Relaxed point defects in Mg (P63/mmc)

Each is one defect in a periodic cell, named by the atoms that it adds and removes. Nearby atoms may have rearranged, and its site needn't be the most stable one. Unless it was free, the lattice is the bulk crystal's, which may come from another functional.

P in place of one Mg atom (Mg47P), relaxed in PBEsol:
48
Lattice="0 0 10.3143 9.5255 5.4996 0 -9.5255 5.4996 0" pbc="T T T"
P 0 1.833 1.289
Mg -3.117 1.862 1.289
Mg 3.117 1.862 1.289
Mg -1.583 4.518 1.289
Mg 1.583 4.518 1.289
Mg -7.992 4.619 1.289
Mg -4.791 4.599 1.289
Mg 4.791 4.599 1.289
Mg 7.992 4.619 1.289
Mg -3.175 7.333 1.289
Mg 0 7.301 1.289
Mg 3.175 7.333 1.289
Mg -1.55 0.938 3.807
Mg 1.55 0.938 3.807
Mg 0 3.624 3.807
Mg -6.37 3.677 3.855
Mg -3.207 3.685 3.866
Mg 3.207 3.685 3.866
Mg 6.37 3.677 3.855
Mg -4.782 6.428 3.855
Mg -1.588 6.394 3.855
Mg 1.588 6.394 3.855
Mg 4.782 6.428 3.855
Mg 0 9.129 3.866
Mg -3.171 1.83 6.446
Mg 0 1.833 6.446
Mg 3.171 1.83 6.446
Mg -7.937 4.588 6.446
Mg -4.776 4.591 6.446
Mg -1.583 4.581 6.446
Mg 1.583 4.581 6.446
Mg 4.776 4.591 6.446
Mg 7.937 4.588 6.446
Mg -3.175 7.333 6.446
Mg 0 7.318 6.446
Mg 3.175 7.333 6.446
Mg -6.37 3.677 9.038
Mg -3.207 3.685 9.027
Mg 3.207 3.685 9.027
Mg 6.37 3.677 9.038
Mg -4.782 6.428 9.038
Mg -1.588 6.394 9.038
Mg 1.588 6.394 9.038
Mg 4.782 6.428 9.038
Mg 0 9.129 9.027
Mg -1.55 0.938 9.085
Mg 1.55 0.938 9.085
Mg 0 3.624 9.085
